Relaxed structures: Fm-3m Ca(100) on P-6m2 TaN(10-10)

5 cells of Ca(100) on 9 of TaN(10-10), with [031] along [0001]; the film is strained by +0.1% and −1.6% in the plane and +0.9% along its normal. The learned potential PET-MAD placed the film on the substrate, for up to three pairs of terminations. DFT then relaxed up to 6 Å on each side of the interface, with the rest of the substrate held and the rest of the film rigid, and the same atoms of each slab alone.

The interface (Ca25N45Ta45), relaxed in r2SCAN+rVV10:
115
Lattice="8.6423 0 0 0 8.7915 0 0 0 38.4" pbc="T T F"
Ta 0.001 0.002 7.096
Ta 2.881 0.002 7.096
Ta 5.762 0.002 7.096
Ta 0.001 2.932 7.096
Ta 2.881 2.932 7.096
Ta 5.762 2.932 7.096
Ta 0.001 5.863 7.096
Ta 2.881 5.863 7.096
Ta 5.762 5.863 7.096
N 1.439 1.467 7.931
N 4.32 1.467 7.931
N 7.2 1.467 7.931
N 1.439 4.397 7.931
N 4.32 4.397 7.931
N 7.2 4.397 7.931
N 1.439 7.328 7.931
N 4.32 7.328 7.931
N 7.2 7.328 7.931
Ta 0.002 1.466 9.614
Ta 2.883 1.466 9.614
Ta 5.763 1.466 9.614
Ta 0.002 4.396 9.614
Ta 2.883 4.396 9.614
Ta 5.763 4.396 9.614
Ta 0.002 7.326 9.614
Ta 2.883 7.326 9.614
Ta 5.763 7.326 9.614
N 1.438 2.929 10.465
N 4.319 2.929 10.465
N 7.199 2.929 10.465
N 1.438 5.86 10.465
N 4.319 5.86 10.465
N 7.199 5.86 10.465
N 1.438 8.79 10.465
N 4.319 8.79 10.465
N 7.199 8.79 10.465
Ta 0 0 12.148
Ta 2.881 0 12.148
Ta 5.761 0 12.148
Ta 0 2.93 12.148
Ta 2.881 2.93 12.148
Ta 5.761 2.93 12.148
Ta 0 5.861 12.148
Ta 2.881 5.861 12.148
Ta 5.761 5.861 12.148
N 1.44 1.465 12.994
N 4.321 1.465 12.994
N 7.202 1.465 12.994
N 1.44 4.396 12.994
N 4.321 4.396 12.994
N 7.202 4.396 12.994
N 1.44 7.326 12.994
N 4.321 7.326 12.994
N 7.202 7.326 12.994
Ta 0.001 1.472 14.693
Ta 2.88 1.463 14.688
Ta 5.762 1.464 14.688
Ta 0 4.389 14.693
Ta 2.88 4.397 14.688
Ta 5.763 4.399 14.688
Ta 0 7.326 14.682
Ta 2.882 7.326 14.691
Ta 5.761 7.326 14.691
N 1.445 0 15.534
N 7.2 0.003 15.53
N 1.434 2.932 15.546
N 4.321 2.931 15.524
N 7.209 2.929 15.546
N 1.442 5.858 15.53
N 4.325 5.862 15.539
N 7.197 5.861 15.535
N 4.318 8.79 15.538
Ta 5.756 0.005 17.236
Ta 5.756 2.906 17.204
Ta 2.887 2.955 17.206
Ta 2.885 5.856 17.236
Ta 5.769 5.864 17.247
Ta 8.628 5.874 17.199
Ta 0.015 8.781 17.197
Ta 2.873 8.788 17.245
Ta 0 2.93 17.29
N 7.198 1.443 17.991
N 1.456 1.466 17.996
N 4.278 1.479 17.973
N 1.444 4.417 17.989
N 4.365 4.382 17.973
N 7.187 4.395 17.999
N 1.425 7.278 17.968
N 4.321 7.326 17.963
N 7.218 7.377 17.973
Ca 7.66 0.315 20.118
Ca 2.637 1.857 20.095
Ca 5.991 3.975 20.093
Ca 0.957 5.485 20.125
Ca 4.305 7.307 20.277
Ca 8.631 2.907 23.024
Ca 5.181 1.164 23.085
Ca 3.438 4.652 23.086
Ca 6.913 6.423 23.087
Ca 1.704 8.184 23.086
Ca 7.766 0.27 25.875
Ca 2.581 2.028 25.875
Ca 6.038 3.787 25.875
Ca 0.852 5.545 25.875
Ca 4.309 7.303 25.875
Ca 5.173 1.145 28.662
Ca 8.63 2.904 28.662
Ca 3.445 4.662 28.662
Ca 6.902 6.42 28.662
Ca 1.717 8.178 28.662
Ca 7.769 0.261 31.374
Ca 2.583 2.019 31.374
Ca 6.04 3.778 31.374
Ca 0.855 5.536 31.374
Ca 4.312 7.294 31.374

The strained slab of Fm-3m Ca(100) alone (Ca25), relaxed in r2SCAN+rVV10:
25
Lattice="8.6423 0 0 0 8.7915 0 0 0 24" pbc="T T F"
Ca 7.766 0.262 6.502
Ca 2.583 2.018 6.503
Ca 6.04 3.781 6.503
Ca 0.857 5.538 6.502
Ca 4.311 7.295 6.509
Ca 5.174 1.147 9.215
Ca 8.63 2.904 9.213
Ca 3.443 4.661 9.215
Ca 6.903 6.42 9.215
Ca 1.714 8.18 9.215
Ca 7.765 0.271 11.998
Ca 2.58 2.03 11.998
Ca 6.037 3.788 11.998
Ca 0.852 5.546 11.998
Ca 4.309 7.304 11.998
Ca 5.173 1.146 14.786
Ca 8.63 2.905 14.786
Ca 3.444 4.663 14.786
Ca 6.901 6.421 14.786
Ca 1.716 8.18 14.786
Ca 7.768 0.262 17.498
Ca 2.583 2.021 17.498
Ca 6.04 3.779 17.498
Ca 0.854 5.537 17.498
Ca 4.311 7.295 17.498
